Relaxed surfaces of CuInSe2 (P2/m)

Miller indices refer to the conventional cell with roughly a = 13.6 Å, b = 4.1 Å, c = 7.2 Å, beta = 81.3°. A slab's termination, or an adsorbate's site, needn't be the most stable one. Unless it was free, the lattice is the bulk crystal's, which may come from another functional.

A (001) slab (8 Cu, 8 In and 16 Se atoms), relaxed in r2SCAN+rVV10 with the first 16 atoms held:
32
Lattice="4.0947 0 0 0 13.5854 0 0 0 27.0644" pbc="T T F"
Se 0 2.335 10.892
Cu 2.047 9.897 10.877
In 0 13.311 10.939
Se 0 8.938 11.849
Cu 2.047 3.028 11.878
In 0 6.317 11.859
Se 2.047 12.066 11.962
Se 2.047 5.161 12.963
Se 2.047 1.742 14.102
Se 2.047 8.422 15.103
In 0 0.585 15.206
Cu 2.047 3.875 15.186
Se 0 11.55 15.215
In 0 7.177 16.125
Se 0 4.568 16.172
Cu 2.047 10.591 16.187
Se 2.047 3.07 7.13
Se 2.047 9.725 8.17
In 0 1.955 8.257
Se 0 12.902 8.299
Cu 2.047 4.88 8.605
Se 0 5.874 9.232
In 0 8.499 9.202
Cu 2.047 11.908 9.242
Se 0 1.029 17.833
Cu 2.047 8.58 17.823
In 0 11.989 17.863
Cu 2.047 2.023 18.46
In 0 4.948 18.808
Se 0 7.586 18.765
Se 2.047 10.763 18.894
Se 2.047 3.832 19.934

A (100) slab (4 Cu, 4 In and 8 Se atoms), relaxed in r2SCAN+rVV10 with the first 8 atoms held:
16
Lattice="4.0947 0 0 0 7.0596 0 0 0 26.2218" pbc="T T F"
In 0 5.547 10.59
Se 0 3.019 11.51
Se 2.047 6.787 11.62
Cu 2.047 4.155 12.267
Cu 2.047 6.133 13.955
Se 2.047 3.501 14.602
Se 0 0.209 14.712
In 0 4.741 15.632
Se 2.047 1.474 7.761
Se 0 5.082 8.02
Cu 2.047 6.248 8.193
In 0 2.543 8.918
In 0 0.686 17.303
Cu 2.047 4.04 18.029
Se 0 5.206 18.202
Se 2.047 1.755 18.46

A (112) slab (16 Cu, 16 In and 32 Se atoms), relaxed in r2SCAN+rVV10 with the first 24 atoms held:
64
Lattice="10.8123 0 0 4.7808 13.3594 0 0 0 25.3539" pbc="T T F"
Cu 10.295 12.34 10.549
Se 5.272 8.066 10.76
Se 8.003 11.558 10.983
Cu 5.703 5.743 11.135
Cu 11.398 7.181 11.549
Se 9.098 1.366 11.701
Se 11.829 4.857 11.924
Cu 6.806 0.584 12.136
In 9.428 3.913 12.223
Se 9.301 8.008 12.298
In 4.346 2.243 12.509
Se 12.014 11.585 12.504
In 9.653 10.535 12.845
Se 1.986 1.194 12.85
Se 4.699 4.77 13.056
In 4.572 8.866 13.131
Cu 7.194 12.195 13.218
Se 12.982 7.921 13.43
Se 4.901 11.413 13.653
Cu 2.602 5.598 13.805
Cu 8.297 7.036 14.219
Se 5.997 1.221 14.371
Se 8.728 4.712 14.593
Cu 3.704 0.439 14.805
Se 8.091 1.639 7.408
Se 11.048 5.071 7.744
In 10.398 2.61 7.92
Se 8.378 8.09 8.106
In 10.582 9.292 8.311
Se 11.259 11.734 8.37
Cu 13.673 13.043 8.352
Cu 9.217 6.002 8.859
Se 1.656 1.563 8.963
Se 4.407 4.82 9.073
Se 4.436 11.685 9.375
Cu 3.533 6.877 9.464
In 2.01 4.165 9.563
Se 12.491 8.227 9.709
In 7.404 2.386 9.85
Cu 10.621 0.597 10.069
Se 5.079 1.311 10.199
In 13.044 10.781 10.235
Se 7.809 4.915 10.408
In 7.653 9.003 10.472
In 6.346 3.776 14.881
Se 6.19 7.864 14.946
In 0.955 1.998 15.119
Se 8.921 11.467 15.155
Cu 14.191 12.181 15.285
In 6.596 10.393 15.504
Se 12.32 4.552 15.645
In 11.99 8.614 15.791
Cu 10.467 5.902 15.89
Se 9.564 1.094 15.979
Se 9.593 7.958 16.281
Se 12.344 11.216 16.391
Cu 4.783 6.777 16.495
Se 2.741 1.045 16.984
In 3.418 3.486 17.043
Cu 5.107 13.095 17.002
Se 5.622 4.689 17.248
In 14.413 10.169 17.434
Se 2.952 7.708 17.61
Se 5.908 11.14 17.946

A (11-1) slab (16 Cu, 16 In and 32 Se atoms), relaxed in r2SCAN+rVV10 with the first 28 atoms held:
64
Lattice="8.1612 0 0 0.1705 14.188 0 0 0 28.575" pbc="T T F"
Se 7.945 3.075 11.414
Cu 7.91 9.325 11.646
In 6.626 13.093 12.006
Cu 4.224 0.847 12.443
Se 1.848 10.531 12.504
Se 4.171 7.207 12.624
Se 6.158 10.601 12.621
Se 0.32 7.276 12.741
Cu 5.935 2.772 12.801
In 3.704 4.714 13.239
Cu 2.42 8.482 13.599
Se 2.214 0.545 13.83
Se 6.501 0.688 13.905
In 6.327 6.785 14.107
In 1.948 12.229 14.468
Se 1.604 4.138 14.67
Se 5.89 4.281 14.745
Cu 5.855 10.532 14.976
In 4.401 0.112 15.336
Cu 2.17 2.054 15.774
Se 7.955 11.738 15.834
Se 2.117 8.413 15.954
Se 4.104 11.807 15.951
Cu 3.88 3.978 16.132
Se 6.427 8.483 16.071
In 1.649 5.921 16.569
Cu 0.365 9.689 16.929
Se 0.16 1.751 17.161
Se 6.68 12.288 7.15
In 6.115 9.764 7.834
Se 6.245 1.812 7.887
Cu 5.878 13.896 8.708
In 0.31 11.958 8.957
Se 3.866 9.318 9.101
Se 2.311 5.678 9.257
Se 6.124 6.018 9.267
Cu 1.907 7.907 9.26
Se 0.153 9.38 9.321
Cu 7.587 1.351 9.753
In 5.728 3.496 9.778
Cu 4.143 7.029 10.176
Se 4.424 13.469 10.524
In 0.17 5.587 10.685
Se 0.714 13.73 10.725
In 4.004 10.948 11.139
Se 3.706 2.92 11.344
Se 4.398 1.906 17.231
In 4.271 8.066 17.436
Se 7.561 5.284 17.85
In 8.105 13.427 17.89
Se 3.851 5.545 18.051
Cu 4.132 11.984 18.399
In 2.377 1.33 18.797
Cu 0.517 3.475 18.822
Se 8.122 9.634 19.254
Cu 6.368 11.107 19.315
Se 2.151 12.996 19.308
Se 5.964 13.336 19.318
Se 4.409 9.696 19.474
In 7.965 7.055 19.618
Cu 2.397 5.118 19.867
Se 1.86 3.014 20.688
In 2.16 9.25 20.741
Se 1.595 6.726 21.425

A (11-1) slab (16 Cu, 16 In and 32 Se atoms), relaxed in r2SCAN+rVV10 with the first 28 atoms held:
64
Lattice="8.1612 0 0 0.1705 14.188 0 0 0 28.575" pbc="T T F"
Se 7.945 3.075 11.414
Cu 7.91 9.325 11.646
In 6.626 13.093 12.006
Cu 4.224 0.847 12.443
Se 1.848 10.531 12.504
Se 4.171 7.207 12.624
Se 6.158 10.601 12.621
Se 0.32 7.276 12.741
Cu 5.935 2.772 12.801
In 3.704 4.714 13.239
Cu 2.42 8.482 13.599
Se 2.214 0.545 13.83
Se 6.501 0.688 13.905
In 6.327 6.785 14.107
In 1.948 12.229 14.468
Se 1.604 4.138 14.67
Se 5.89 4.281 14.745
Cu 5.855 10.532 14.976
In 4.401 0.112 15.336
Cu 2.17 2.054 15.774
Se 7.955 11.738 15.834
Se 2.117 8.413 15.954
Se 4.104 11.807 15.951
Cu 3.88 3.978 16.132
Se 6.427 8.483 16.071
In 1.649 5.921 16.569
Cu 0.365 9.689 16.929
Se 0.16 1.751 17.161
Se 6.615 12.299 7.112
In 6.113 9.642 7.595
Se 6.252 1.809 7.888
Cu 5.837 13.901 8.691
In 0.17 11.933 8.95
Se 3.911 9.327 9.105
Se 2.303 5.737 9.257
Se 6.12 6.011 9.269
Cu 1.93 7.987 9.277
Se 8.252 9.372 9.307
Cu 7.589 1.347 9.751
In 5.725 3.493 9.778
Cu 4.159 7.068 10.169
Se 4.421 13.469 10.535
In 0.173 5.593 10.683
Se 0.697 13.695 10.706
In 4.006 10.935 11.128
Se 3.704 2.921 11.344
Se 4.401 1.905 17.231
In 4.269 8.078 17.447
Se 7.578 5.319 17.869
In 8.102 13.42 17.892
Se 3.854 5.545 18.04
Cu 4.116 11.946 18.406
In 2.379 1.333 18.797
Cu 0.515 3.479 18.824
Se 8.184 9.642 19.268
Cu 6.345 11.027 19.298
Se 2.155 13.003 19.306
Se 5.972 13.277 19.318
Se 4.364 9.687 19.47
In 8.105 7.081 19.625
Cu 2.438 5.113 19.884
Se 1.852 3.017 20.687
In 2.161 9.372 20.98
Se 1.66 6.715 21.463
